Relaxed point defects in SrY2Te4 (Pnma)

Each is one defect in a periodic cell, named by the atoms that it adds and removes. Nearby atoms may have rearranged, and its site needn't be the most stable one. Unless it was free, the lattice is the bulk crystal's, which may come from another functional.

Te in place of one Sr atom (Sr11Te49Y24, charge +2), relaxed in r2SCAN+rVV10:
84
Lattice="0 -13.1938 0 -13.6077 0 0 0 0 -15.9603" pbc="T T T"
Te -11.821 -5.514 -15.38
Te -11.845 -9.991 -15.298
Te -11.837 -1.036 -15.302
Te -8.1 -9.884 -14.726
Te -8.049 -5.5 -14.711
Te -8.094 -1.11 -14.722
Y -1.242 -9.84 -14.563
Y -1.237 -1.183 -14.559
Y -1.164 -5.51 -14.464
Y -6.073 -12.094 -14.202
Y -5.982 -7.72 -14.194
Y -5.986 -3.279 -14.197
Sr -10.236 -7.698 -13.266
Te -4.017 -5.499 -13.264
Sr -10.239 -3.318 -13.265
Te -3.995 -9.964 -13.215
Te -3.986 -1.035 -13.213
Te -11.08 -12.106 -13.067
Te -0.264 -12.113 -12.588
Te -0.436 -7.735 -12.563
Te -0.432 -3.284 -12.559
Te -7.199 -12.091 -11.402
Te -7.202 -7.707 -11.412
Te -7.202 -3.289 -11.412
Te -10.84 -10.023 -10.798
Te -10.831 -0.982 -10.804
Sr -3.576 -7.698 -10.698
Te -10.854 -5.509 -10.702
Sr -3.574 -3.306 -10.697
Sr -3.829 -12.096 -10.57
Y -12.885 -7.682 -9.808
Y -12.877 -3.328 -9.801
Y -12.88 -12.104 -9.598
Y -7.901 -9.914 -9.473
Y -7.975 -5.498 -9.499
Y -7.895 -1.075 -9.477
Te -1.314 -9.926 -9.236
Te -1.321 -5.503 -9.229
Te -1.315 -1.085 -9.236
Te -5.038 -9.873 -8.478
Te -5.054 -5.498 -8.537
Te -5.032 -1.126 -8.48
Te -8.592 -7.713 -7.455
Te -8.596 -3.276 -7.461
Te -8.568 -12.093 -7.42
Te -12.32 -7.723 -6.812
Te -12.323 -3.298 -6.809
Te -12.306 -12.103 -6.689
Y -5.66 -7.674 -6.458
Y -5.663 -3.322 -6.458
Y -5.649 -12.096 -6.415
Y -0.796 -9.887 -6.197
Y -0.779 -5.506 -6.227
Y -0.794 -1.124 -6.197
Te -2.758 -12.102 -5.282
Te -2.772 -7.691 -5.297
Sr -10.058 -5.499 -5.286
Te -2.769 -3.318 -5.3
Sr -10.037 -9.894 -5.249
Sr -10.038 -1.111 -5.246
Te -6.396 -9.88 -4.534
Te -6.449 -5.498 -4.549
Te -6.399 -1.119 -4.533
Te -13.128 -5.516 -3.46
Te -13.154 -9.882 -3.421
Te -13.16 -1.151 -3.42
Sr -3.313 -5.506 -2.758
Te -9.557 -12.1 -2.691
Sr -3.301 -9.902 -2.745
Te -9.537 -7.704 -2.687
Te -9.544 -3.306 -2.681
Sr -3.304 -1.105 -2.746
Y -7.57 -9.909 -1.742
Y -7.572 -5.504 -1.743
Y -7.575 -1.102 -1.741
Y -12.416 -12.11 -1.547
Y -12.366 -7.672 -1.532
Y -12.381 -3.356 -1.527
Te -5.488 -12.102 -1.222
Te -5.472 -7.698 -1.227
Te -5.476 -3.309 -1.233
Te -1.745 -12.109 -0.598
Te -1.71 -7.686 -0.628
Te -1.714 -3.333 -0.626

Te in place of one Sr atom (Sr11Te49Y24, charge -2), loosely relaxed in r2SCAN+rVV10:
84
Lattice="0 -13.1938 0 -13.6077 0 0 0 0 -15.9603" pbc="T T T"
Te -11.891 -9.898 -15.43
Te -11.898 -5.531 -15.424
Te -11.916 -1.123 -15.44
Te -8.148 -9.887 -14.779
Te -8.115 -5.532 -14.792
Te -8.126 -1.105 -14.804
Y -1.207 -9.865 -14.551
Y -1.251 -5.513 -14.542
Y -1.232 -1.075 -14.514
Y -6.146 -12.08 -14.191
Y -6.075 -7.731 -14.223
Y -6.066 -3.277 -14.237
Sr -10.234 -3.372 -13.495
Te -4.095 -9.872 -13.339
Te -4.105 -5.509 -13.314
Te -4.112 -1.09 -13.329
Sr -10.366 -7.847 -13.245
Te -0.803 -12.007 -12.562
Te -0.442 -7.681 -12.591
Te -0.684 -3.352 -12.597
Te -11.374 -0.794 -11.943
Te -7.231 -7.677 -11.413
Te -7.263 -3.238 -11.423
Te -7.119 -12.084 -11.341
Sr -3.493 -7.681 -10.757
Te -10.833 -5.423 -10.798
Sr -3.548 -3.281 -10.765
Sr -3.619 -12.057 -10.745
Te -10.822 -9.832 -10.576
Y -12.769 -12.097 -9.956
Y -12.776 -3.134 -9.975
Y -12.822 -7.651 -9.814
Y -7.972 -9.878 -9.477
Y -7.998 -5.464 -9.504
Y -7.687 -1.054 -9.39
Te -1.273 -9.863 -9.256
Te -1.264 -5.415 -9.265
Te -10.664 -1.097 -9.337
Te -1.271 -1.047 -9.252
Te -5.039 -5.474 -8.595
Te -5.011 -9.853 -8.546
Te -4.862 -1.092 -8.44
Te -8.524 -7.651 -7.395
Te -8.42 -12.03 -7.307
Te -8.43 -3.314 -7.321
Te -12.326 -12.015 -6.808
Te -12.297 -7.662 -6.81
Te -12.323 -3.326 -6.817
Y -5.589 -7.667 -6.513
Y -5.526 -12.037 -6.433
Y -5.533 -3.309 -6.45
Y -0.763 -9.856 -6.26
Y -0.77 -5.483 -6.267
Y -0.718 -1.073 -6.25
Te -2.684 -12.07 -5.266
Sr -10.105 -9.872 -5.295
Te -2.739 -7.673 -5.307
Sr -10.115 -5.474 -5.286
Te -2.688 -3.273 -5.272
Sr -10.103 -1.077 -5.284
Te -6.31 -9.84 -4.537
Te -6.313 -5.499 -4.548
Te -6.302 -1.083 -4.547
Te -13.16 -9.902 -3.478
Te -13.17 -5.511 -3.473
Te -13.137 -1.086 -3.471
Sr -3.277 -9.874 -2.754
Sr -3.27 -5.484 -2.764
Te -9.537 -12.083 -2.75
Te -9.552 -7.685 -2.746
Te -9.56 -3.288 -2.732
Sr -3.275 -1.081 -2.743
Y -7.571 -9.884 -1.772
Y -7.577 -5.494 -1.816
Y -7.561 -1.093 -1.79
Y -12.393 -12.078 -1.497
Y -12.424 -7.727 -1.533
Y -12.452 -3.306 -1.534
Te -5.498 -3.311 -1.261
Te -5.497 -12.079 -1.222
Te -5.5 -7.675 -1.25
Te -1.75 -12.082 -0.666
Te -1.776 -7.68 -0.674
Te -1.781 -3.297 -0.654

Te in place of one Sr atom (Sr11Te49Y24, charge -4), loosely relaxed in r2SCAN+rVV10:
84
Lattice="0 -13.1938 0 -13.6077 0 0 0 0 -15.9603" pbc="T T T"
Te -11.909 -9.93 -15.547
Te -11.913 -1.06 -15.544
Te -11.817 -5.502 -15.404
Te -8.057 -9.904 -14.861
Te -8.058 -1.085 -14.862
Te -8.133 -5.493 -14.792
Y -1.181 -9.911 -14.551
Y -1.183 -1.083 -14.553
Y -1.099 -5.496 -14.49
Y -6.101 -7.665 -14.251
Y -6.058 -12.091 -14.196
Y -6.101 -3.32 -14.25
Te -4.064 -9.842 -13.378
Te -4.067 -1.148 -13.375
Te -4.024 -5.496 -13.296
Sr -10.443 -8.759 -12.866
Sr -10.443 -2.242 -12.868
Te -0.763 -12.093 -12.591
Te -0.405 -7.751 -12.558
Te -0.407 -3.243 -12.558
Te -10.509 -12.1 -12.417
Te -7.292 -7.732 -11.437
Te -7.296 -3.261 -11.439
Te -6.802 -12.091 -11.288
Sr -3.529 -7.739 -10.773
Te -10.93 -5.494 -10.761
Sr -3.53 -3.251 -10.775
Sr -3.496 -12.09 -10.74
Y -12.487 -12.094 -10.192
Te -10.822 -9.574 -9.722
Y -12.934 -7.589 -9.715
Y -12.941 -3.404 -9.714
Te -10.827 -1.423 -9.723
Y -7.882 -9.933 -9.465
Y -8.127 -5.495 -9.525
Y -7.885 -1.056 -9.47
Te -1.244 -9.936 -9.297
Te -1.245 -1.052 -9.296
Te -1.475 -5.496 -9.156
Te -5.149 -5.499 -8.659
Te -4.953 -9.861 -8.506
Te -4.956 -1.136 -8.511
Te -8.456 -12.093 -7.356
Te -8.479 -7.656 -7.342
Te -8.479 -3.336 -7.342
Te -12.338 -12.096 -6.89
Te -12.38 -7.622 -6.698
Te -12.379 -3.378 -6.7
Y -5.547 -12.098 -6.481
Y -5.587 -7.659 -6.506
Y -5.587 -3.337 -6.508
Y -0.772 -9.907 -6.295
Y -0.77 -1.091 -6.294
Y -0.831 -5.5 -6.183
Sr -10.168 -9.896 -5.384
Sr -10.17 -1.099 -5.384
Te -2.713 -12.097 -5.285
Te -2.758 -7.716 -5.274
Sr -10.112 -5.496 -5.284
Te -2.758 -3.279 -5.278
Te -6.303 -9.884 -4.581
Te -6.302 -1.114 -4.581
Te -6.295 -5.497 -4.534
Te -13.194 -9.861 -3.506
Te -13.189 -1.142 -3.505
Te -13.222 -5.491 -3.436
Te -9.557 -12.098 -2.825
Te -9.556 -7.701 -2.78
Te -9.554 -3.296 -2.779
Sr -3.268 -9.887 -2.748
Sr -3.263 -5.494 -2.736
Sr -3.268 -1.106 -2.746
Y -7.574 -9.902 -1.841
Y -7.577 -5.504 -1.781
Y -7.572 -1.103 -1.839
Y -12.436 -12.095 -1.603
Y -12.422 -7.664 -1.498
Y -12.412 -3.332 -1.491
Te -5.495 -12.097 -1.267
Te -5.489 -7.701 -1.278
Te -5.488 -3.303 -1.276
Te -1.77 -12.092 -0.686
Te -1.765 -7.668 -0.614
Te -1.765 -3.325 -0.613

Te in place of one Sr atom (Sr11Te49Y24, charge +1, atomic moments summing to 0.6 μB), relaxed in r2SCAN+rVV10:
84
Lattice="0 -13.1938 0 -13.6077 0 0 0 0 -15.9603" pbc="T T T"
Te -11.87 -1.194 -15.485
Te -11.82 -5.558 -15.396
Te -11.827 -10.041 -15.329
Te -8.091 -9.878 -14.721
Te -8.064 -5.507 -14.695
Te -8.101 -1.109 -14.721
Y -1.205 -9.868 -14.553
Y -1.198 -1.224 -14.616
Y -1.153 -5.541 -14.475
Y -6.08 -12.098 -14.185
Y -5.989 -7.716 -14.181
Y -5.999 -3.276 -14.189
Te -4.009 -5.497 -13.263
Sr -10.293 -3.288 -13.306
Te -3.985 -9.959 -13.221
Sr -10.278 -7.764 -13.191
Te -3.97 -1.034 -13.235
Te -11.024 -12.104 -13.047
Te -0.193 -12.158 -12.626
Te -0.409 -7.75 -12.556
Te -0.413 -3.299 -12.584
Te -7.202 -12.058 -11.38
Te -7.191 -7.702 -11.392
Te -7.199 -3.28 -11.403
Te -10.808 -0.941 -10.799
Sr -3.571 -7.69 -10.694
Te -10.858 -5.442 -10.703
Sr -3.57 -3.284 -10.706
Sr -3.815 -12.081 -10.576
Te -10.835 -9.794 -10.456
Y -12.881 -7.631 -9.768
Y -12.879 -3.277 -9.816
Y -12.823 -12.012 -9.651
Y -7.985 -5.488 -9.492
Y -7.891 -1.063 -9.474
Y -7.917 -9.888 -9.432
Te -1.298 -1.025 -9.282
Te -1.326 -9.894 -9.24
Te -1.336 -5.444 -9.232
Te -5.033 -9.869 -8.46
Te -5.062 -5.49 -8.538
Te -5.023 -1.12 -8.48
Te -8.555 -12.101 -7.392
Te -8.569 -7.677 -7.406
Te -8.589 -3.267 -7.449
Te -12.328 -7.7 -6.781
Te -12.327 -3.292 -6.825
Te -12.31 -12.103 -6.714
Y -5.66 -3.321 -6.455
Y -5.642 -12.096 -6.409
Y -5.649 -7.669 -6.448
Y -0.79 -9.888 -6.206
Y -0.788 -5.497 -6.23
Y -0.81 -1.112 -6.248
Te -2.757 -12.101 -5.279
Sr -10.057 -9.894 -5.261
Te -2.768 -7.698 -5.297
Sr -10.073 -5.497 -5.279
Te -2.772 -3.311 -5.302
Sr -10.065 -1.112 -5.253
Te -6.382 -9.88 -4.523
Te -6.42 -5.492 -4.528
Te -6.388 -1.121 -4.524
Te -13.157 -5.58 -3.472
Te -13.187 -1.177 -3.481
Te -13.16 -9.918 -3.43
Sr -3.321 -5.522 -2.764
Te -9.556 -12.106 -2.714
Sr -3.303 -9.91 -2.741
Te -9.539 -7.715 -2.699
Te -9.554 -3.321 -2.709
Sr -3.304 -1.117 -2.749
Y -7.575 -9.916 -1.738
Y -7.586 -5.508 -1.734
Y -7.592 -1.112 -1.739
Y -12.425 -12.18 -1.567
Y -12.416 -3.391 -1.564
Y -12.37 -7.719 -1.524
Te -5.496 -12.111 -1.213
Te -5.482 -7.701 -1.219
Te -5.495 -3.314 -1.225
Te -1.753 -12.122 -0.606
Te -1.718 -7.719 -0.624
Te -1.759 -3.393 -0.647

Te in place of one Sr atom (Sr11Te49Y24, charge -3, atomic moments summing to 0.6 μB), relaxed in r2SCAN+rVV10:
84
Lattice="0 -13.1938 0 -13.6077 0 0 0 0 -15.9603" pbc="T T T"
Te -11.913 -9.909 -15.553
Te -11.917 -1.085 -15.551
Te -11.805 -5.501 -15.392
Te -8.076 -9.884 -14.844
Te -8.127 -5.492 -14.765
Te -8.076 -1.103 -14.843
Y -1.191 -9.89 -14.568
Y -1.194 -1.103 -14.567
Y -1.092 -5.496 -14.487
Y -6.099 -12.089 -14.198
Y -6.087 -7.665 -14.236
Y -6.088 -3.32 -14.233
Te -4.074 -9.875 -13.334
Te -4.01 -5.497 -13.292
Te -4.076 -1.113 -13.331
Sr -10.437 -8.535 -12.933
Sr -10.438 -2.452 -12.929
Te -10.794 -12.095 -12.596
Te -0.72 -12.092 -12.604
Te -0.392 -7.753 -12.561
Te -0.394 -3.238 -12.56
Te -7.262 -7.729 -11.417
Te -7.266 -3.264 -11.417
Te -7.139 -12.095 -11.338
Sr -3.52 -7.729 -10.765
Te -10.904 -5.497 -10.779
Sr -3.519 -3.263 -10.768
Sr -3.582 -12.093 -10.746
Y -12.589 -12.093 -10.117
Te -10.788 -9.641 -9.836
Te -10.791 -1.35 -9.832
Y -12.904 -7.612 -9.722
Y -12.905 -3.381 -9.721
Y -8.09 -5.496 -9.516
Y -7.855 -9.894 -9.398
Y -7.856 -1.1 -9.398
Te -1.251 -9.938 -9.301
Te -1.253 -1.052 -9.3
Te -1.427 -5.493 -9.176
Te -5.113 -5.497 -8.639
Te -4.938 -9.877 -8.506
Te -4.938 -1.122 -8.509
Te -8.451 -12.094 -7.327
Te -8.476 -7.644 -7.328
Te -8.475 -3.349 -7.325
Te -12.32 -12.096 -6.88
Te -12.353 -7.637 -6.724
Te -12.353 -3.363 -6.723
Y -5.544 -12.098 -6.456
Y -5.57 -7.658 -6.494
Y -5.57 -3.339 -6.493
Y -0.759 -9.913 -6.293
Y -0.759 -1.087 -6.292
Y -0.81 -5.502 -6.198
Sr -10.15 -9.896 -5.359
Sr -10.152 -1.099 -5.358
Te -2.702 -12.096 -5.277
Te -2.737 -7.715 -5.287
Sr -10.112 -5.497 -5.27
Te -2.736 -3.282 -5.288
Te -6.297 -9.877 -4.568
Te -6.299 -1.121 -4.568
Te -6.294 -5.498 -4.526
Te -13.185 -9.857 -3.505
Te -13.214 -5.497 -3.451
Te -13.183 -1.147 -3.503
Te -9.548 -12.096 -2.811
Sr -3.265 -9.883 -2.75
Te -9.55 -7.7 -2.771
Te -9.546 -3.299 -2.769
Sr -3.268 -5.495 -2.746
Sr -3.266 -1.109 -2.749
Y -7.571 -9.898 -1.828
Y -7.575 -5.503 -1.767
Y -7.57 -1.104 -1.826
Y -12.434 -12.096 -1.607
Y -12.411 -7.655 -1.509
Y -12.405 -3.344 -1.505
Te -5.498 -12.096 -1.251
Te -5.484 -7.699 -1.263
Te -5.484 -3.303 -1.259
Te -1.772 -12.094 -0.681
Te -1.761 -7.659 -0.619
Te -1.759 -3.332 -0.619

Te in place of one Y atom (Sr12Te49Y23, charge -1), relaxed in r2SCAN+rVV10:
84
Lattice="0 -13.1938 0 -13.6077 0 0 0 0 -15.9603" pbc="T T T"
Te -11.906 -9.903 -15.386
Te -11.906 -1.096 -15.387
Te -11.896 -5.504 -15.343
Te -8.145 -5.496 -14.757
Te -8.16 -9.902 -14.748
Te -8.164 -1.083 -14.742
Y -1.267 -9.913 -14.533
Y -1.266 -1.076 -14.531
Y -1.231 -5.496 -14.444
Y -6.083 -12.088 -14.184
Y -6.079 -7.699 -14.191
Y -6.085 -3.287 -14.189
Te -4.115 -9.871 -13.284
Sr -10.366 -7.698 -13.29
Sr -10.374 -3.305 -13.293
Te -4.116 -1.119 -13.284
Te -4.098 -5.493 -13.239
Sr -10.597 -12.098 -13.143
Te -0.699 -12.089 -12.726
Te -0.472 -7.72 -12.538
Te -0.466 -3.268 -12.542
Te -7.223 -12.092 -11.395
Te -7.265 -7.693 -11.409
Te -7.275 -3.301 -11.412
Sr -3.454 -12.089 -10.761
Sr -3.488 -7.711 -10.729
Te -10.864 -5.503 -10.708
Sr -3.487 -3.275 -10.736
Te -10.724 -9.791 -10.643
Te -10.716 -1.214 -10.643
Te -12.415 -12.11 -9.893
Y -12.849 -7.702 -9.769
Y -12.848 -3.303 -9.768
Y -8.009 -5.498 -9.469
Y -7.873 -9.897 -9.44
Y -7.866 -1.09 -9.439
Te -1.083 -10.075 -9.244
Te -1.309 -5.496 -9.188
Te -1.085 -0.924 -9.248
Te -5.061 -5.495 -8.595
Te -4.929 -9.892 -8.543
Te -4.921 -1.102 -8.545
Te -8.555 -12.091 -7.418
Te -8.523 -7.699 -7.385
Te -8.52 -3.29 -7.39
Te -12.285 -7.693 -6.773
Te -12.279 -3.305 -6.772
Y -5.606 -12.093 -6.469
Y -5.582 -7.686 -6.488
Y -5.58 -3.307 -6.487
Te -12.26 -12.095 -6.331
Y -0.707 -9.952 -6.195
Y -0.744 -5.496 -6.189
Y -0.703 -1.038 -6.193
Te -2.765 -12.093 -5.286
Te -2.725 -7.705 -5.304
Sr -10.082 -5.496 -5.264
Te -2.723 -3.286 -5.301
Sr -10.088 -9.897 -5.233
Sr -10.082 -1.094 -5.235
Te -6.364 -9.886 -4.557
Te -6.355 -5.497 -4.555
Te -6.367 -1.107 -4.556
Te -13.24 -9.829 -3.365
Te -13.159 -5.5 -3.425
Te -13.238 -1.174 -3.364
Sr -3.284 -5.493 -2.751
Te -9.577 -12.095 -2.676
Sr -3.264 -9.882 -2.739
Te -9.581 -7.69 -2.688
Te -9.581 -3.305 -2.687
Sr -3.266 -1.105 -2.738
Y -7.594 -9.901 -1.779
Y -7.591 -5.501 -1.791
Y -7.595 -1.098 -1.775
Y -12.461 -12.095 -1.523
Y -12.455 -7.685 -1.465
Y -12.453 -3.316 -1.462
Te -5.53 -12.096 -1.219
Te -5.527 -7.7 -1.224
Te -5.528 -3.299 -1.22
Te -1.8 -12.092 -0.695
Te -1.798 -7.646 -0.598
Te -1.8 -3.34 -0.593

Te in place of one Y atom (Sr12Te49Y23, charge -3), relaxed in r2SCAN+rVV10:
84
Lattice="0 -13.1938 0 -13.6077 0 0 0 0 -15.9603" pbc="T T T"
Te -11.872 -9.889 -15.473
Te -11.901 -5.602 -15.533
Te -11.864 -1.112 -15.491
Te -8.072 -5.523 -14.758
Te -8.119 -9.871 -14.732
Te -8.129 -1.099 -14.742
Y -1.188 -5.486 -14.467
Y -1.156 -9.983 -14.401
Y -1.146 -1.034 -14.403
Y -6.091 -12.095 -14.082
Y -6 -7.716 -14.145
Y -6.054 -3.26 -14.09
Sr -10.422 -3.516 -13.624
Te -4.038 -5.492 -13.284
Te -4.039 -1.061 -13.262
Sr -10.497 -11.981 -13.215
Te -4.044 -9.911 -13.23
Sr -10.312 -7.675 -13.217
Te -0.411 -7.682 -12.58
Te -0.399 -3.307 -12.564
Te -0.347 -12.104 -12.474
Te -7.319 -12.06 -11.361
Te -7.139 -7.635 -11.378
Te -10.532 -1.431 -11.416
Te -7.08 -3.218 -11.304
Te -10.808 -9.763 -10.764
Te -10.847 -5.418 -10.717
Sr -3.575 -3.288 -10.663
Sr -3.311 -12.084 -10.644
Sr -3.44 -7.666 -10.642
Y -12.795 -7.703 -9.8
Y -12.693 -2.933 -9.773
Y -8.071 -9.827 -9.493
Y -8.003 -5.428 -9.515
Y -8.35 -0.955 -9.385
Te -1.268 -9.83 -9.253
Te -1.2 -5.395 -9.293
Te -1.524 -1.231 -9.149
Te -11.453 -0.111 -9.039
Te -5.081 -9.859 -8.571
Te -5.262 -1.027 -8.587
Te -5.034 -5.474 -8.514
Te -8.571 -7.625 -7.384
Te -8.596 -3.296 -7.367
Te -8.48 -11.917 -7.231
Te -12.344 -7.678 -6.771
Te -12.378 -3.344 -6.714
Te -12.347 -12.087 -6.516
Y -5.582 -12.058 -6.494
Y -5.645 -7.683 -6.491
Y -5.648 -3.227 -6.51
Y -0.861 -9.854 -6.338
Y -0.863 -5.498 -6.307
Y -0.847 -1.124 -6.272
Te -2.754 -12.079 -5.256
Te -2.789 -7.685 -5.256
Sr -10.158 -5.48 -5.268
Sr -10.145 -1.077 -5.314
Sr -10.133 -9.844 -5.244
Te -2.805 -3.303 -5.248
Te -6.321 -9.857 -4.5
Te -6.362 -5.46 -4.547
Te -6.354 -1.06 -4.522
Te -13.234 -9.939 -3.506
Te -13.253 -5.52 -3.481
Te -13.283 -1.137 -3.434
Te -9.573 -12.087 -2.706
Sr -3.289 -9.891 -2.709
Te -9.592 -7.682 -2.696
Sr -3.279 -5.489 -2.694
Te -9.595 -3.286 -2.703
Sr -3.287 -1.094 -2.701
Y -7.589 -9.892 -1.774
Y -7.584 -5.483 -1.809
Y -7.584 -1.092 -1.769
Y -12.526 -7.755 -1.596
Y -12.507 -3.316 -1.559
Y -12.466 -12.116 -1.547
Te -5.532 -12.082 -1.151
Te -5.524 -7.682 -1.205
Te -5.53 -3.293 -1.174
Te -1.776 -12.092 -0.599
Te -1.793 -7.732 -0.564
Te -1.791 -3.284 -0.552

Te in place of one Y atom (Sr12Te49Y23, charge -2, atomic moments summing to 0.6 μB), loosely relaxed in r2SCAN+rVV10:
84
Lattice="0 -13.1938 0 -13.6077 0 0 0 0 -15.9603" pbc="T T T"
Te -11.867 -9.882 -15.456
Te -11.888 -5.579 -15.475
Te -11.857 -1.109 -15.459
Te -8.059 -5.525 -14.779
Te -8.117 -1.091 -14.753
Te -8.105 -9.869 -14.747
Y -1.153 -9.973 -14.397
Y -1.184 -5.478 -14.44
Y -1.143 -1.028 -14.392
Y -5.984 -7.71 -14.181
Y -6.068 -12.087 -14.124
Y -6.029 -3.263 -14.14
Sr -10.338 -3.48 -13.572
Te -4.04 -5.482 -13.271
Te -4.039 -1.061 -13.256
Sr -10.483 -11.989 -13.235
Te -4.042 -9.9 -13.247
Sr -10.305 -7.687 -13.23
Te -0.426 -7.681 -12.551
Te -0.347 -12.09 -12.469
Te -0.41 -3.29 -12.52
Te -7.296 -12.07 -11.391
Te -7.141 -7.635 -11.412
Te -7.113 -3.244 -11.36
Te -10.609 -1.385 -11.328
Te -10.817 -9.777 -10.776
Sr -3.316 -12.04 -10.692
Sr -3.445 -7.671 -10.654
Te -10.84 -5.447 -10.724
Sr -3.499 -3.277 -10.701
Y -12.796 -7.721 -9.784
Y -12.664 -3.069 -9.727
Y -8.075 -9.821 -9.546
Y -7.995 -5.447 -9.527
Y -8.218 -1.021 -9.462
Te -1.207 -5.388 -9.258
Te -1.276 -9.829 -9.234
Te -1.341 -1.069 -9.154
Te -11.621 -0.027 -8.974
Te -5.092 -9.875 -8.588
Te -5.114 -1.056 -8.612
Te -5.031 -5.471 -8.548
Te -8.587 -7.635 -7.417
Te -8.606 -3.283 -7.407
Te -8.562 -11.991 -7.347
Te -12.347 -7.686 -6.75
Te -12.373 -3.348 -6.667
Y -5.608 -12.066 -6.519
Y -5.663 -7.688 -6.521
Y -5.652 -3.251 -6.524
Te -12.381 -12.067 -6.412
Y -0.89 -9.834 -6.311
Y -0.856 -5.513 -6.262
Y -0.841 -1.13 -6.181
Te -2.795 -12.084 -5.265
Sr -10.143 -5.49 -5.263
Te -2.816 -3.306 -5.257
Sr -10.132 -1.092 -5.282
Sr -10.105 -9.847 -5.249
Te -2.823 -7.68 -5.25
Te -6.388 -9.879 -4.555
Te -6.391 -5.467 -4.58
Te -6.392 -1.066 -4.564
Te -13.253 -9.921 -3.478
Te -13.263 -5.512 -3.448
Te -13.299 -1.141 -3.382
Te -9.591 -12.091 -2.706
Sr -3.28 -9.892 -2.701
Te -9.605 -7.683 -2.697
Sr -3.265 -5.491 -2.678
Te -9.607 -3.293 -2.699
Sr -3.291 -1.093 -2.687
Y -7.603 -9.894 -1.79
Y -7.589 -5.489 -1.828
Y -7.593 -1.094 -1.785
Y -12.527 -7.736 -1.56
Y -12.475 -12.103 -1.52
Y -12.504 -3.322 -1.511
Te -5.533 -12.082 -1.193
Te -5.526 -7.694 -1.247
Te -5.527 -3.294 -1.214
Te -1.788 -12.089 -0.584
Te -1.797 -7.717 -0.539
Te -1.795 -3.283 -0.528

Sr in place of one Te atom (Sr13Te47Y24, charge +2), loosely relaxed in r2SCAN+rVV10:
84
Lattice="0 -13.1938 0 -13.6077 0 0 0 0 -15.9603" pbc="T T T"
Te -11.85 -9.867 -15.417
Te -11.868 -5.493 -15.368
Te -11.849 -1.113 -15.417
Y -5.153 -12.065 -14.892
Te -8.087 -5.504 -14.728
Te -7.865 -0.872 -14.712
Te -7.828 -10.181 -14.637
Y -1.169 -9.838 -14.372
Y -1.195 -5.492 -14.416
Y -1.164 -1.138 -14.388
Y -6.014 -7.707 -14.154
Y -6.018 -3.313 -14.169
Sr -10.634 -12.081 -13.374
Sr -10.293 -7.713 -13.278
Sr -10.307 -3.278 -13.291
Te -4.059 -5.494 -13.184
Te -4.021 -9.919 -13.07
Te -4.019 -1.078 -13.096
Te -0.354 -12.088 -12.5
Te -0.379 -7.666 -12.481
Te -0.393 -3.306 -12.484
Sr -6.821 -12.47 -11.967
Te -7.273 -7.834 -11.41
Te -7.291 -3.064 -11.415
Te -10.804 -9.945 -10.759
Te -10.789 -5.481 -10.755
Te -10.819 -1.043 -10.761
Sr -3.446 -7.671 -10.634
Sr -3.444 -3.307 -10.63
Sr -3.141 -12.068 -10.548
Y -12.75 -12.088 -9.678
Y -12.705 -7.677 -9.726
Y -12.729 -3.304 -9.73
Y -7.933 -5.476 -9.583
Y -8.119 -9.845 -9.295
Te -1.205 -9.84 -9.171
Te -1.21 -5.497 -9.206
Y -8.192 -1.145 -9.207
Te -1.225 -1.13 -9.169
Te -5.123 -9.963 -8.669
Te -5.158 -1.006 -8.693
Te -5.037 -5.488 -8.608
Te -8.609 -7.597 -7.425
Te -8.611 -3.419 -7.375
Te -8.663 -12.063 -7.312
Te -12.344 -12.09 -6.669
Te -12.322 -7.705 -6.7
Te -12.325 -3.282 -6.704
Y -5.693 -12.079 -6.478
Y -5.649 -7.688 -6.525
Y -5.635 -3.295 -6.537
Y -0.813 -9.891 -6.172
Y -0.801 -5.492 -6.208
Y -0.812 -1.092 -6.174
Te -2.825 -12.091 -5.331
Te -2.809 -7.682 -5.326
Te -2.805 -3.303 -5.326
Sr -10.116 -9.871 -5.187
Sr -10.157 -5.503 -5.185
Sr -10.137 -1.102 -5.177
Te -6.522 -9.823 -4.62
Te -6.368 -5.492 -4.565
Te -6.521 -1.16 -4.64
Te -13.308 -9.894 -3.363
Te -13.283 -5.495 -3.406
Te -13.309 -1.094 -3.362
Sr -3.261 -9.844 -2.785
Sr -3.257 -1.137 -2.784
Sr -3.298 -5.495 -2.713
Te -9.679 -12.091 -2.623
Te -9.62 -7.686 -2.638
Te -9.624 -3.315 -2.646
Te -5.552 -12.095 -1.808
Y -7.657 -9.889 -1.754
Y -7.578 -5.503 -1.794
Y -7.647 -1.117 -1.801
Y -12.551 -12.087 -1.472
Y -12.503 -7.661 -1.478
Y -12.5 -3.326 -1.478
Te -5.532 -7.739 -1.207
Te -5.53 -3.271 -1.22
Te -1.813 -7.692 -0.505
Te -1.812 -3.288 -0.509
Te -2.022 -12.08 -0.385
